Relaxed crystal structures

Mg3Rh4Sb (R-3m), relaxed in r2SCAN:
{"group": "R-3m", "cell": {"a": 4.41, "c": 21.556}, "sites": [["Mg", "3a", 0, 0, 0], ["Mg", "6c", 0, 0, 0.2549], ["Rh", "6c", 0, 0, 0.1278], ["Rh", "6c", 0, 0, 0.378], ["Sb", "3b", 0, 0, 0.5]]}

Rh4Zn3Sb (Im-3m), relaxed in r2SCAN:
{"group": "Im-3m", "cell": {"a": 6.095}, "sites": [["Sb", "2a", 0, 0, 0], ["Zn", "6b", 0, 0.5, 0.5], ["Rh", "8c", 0.25, 0.25, 0.25]]}
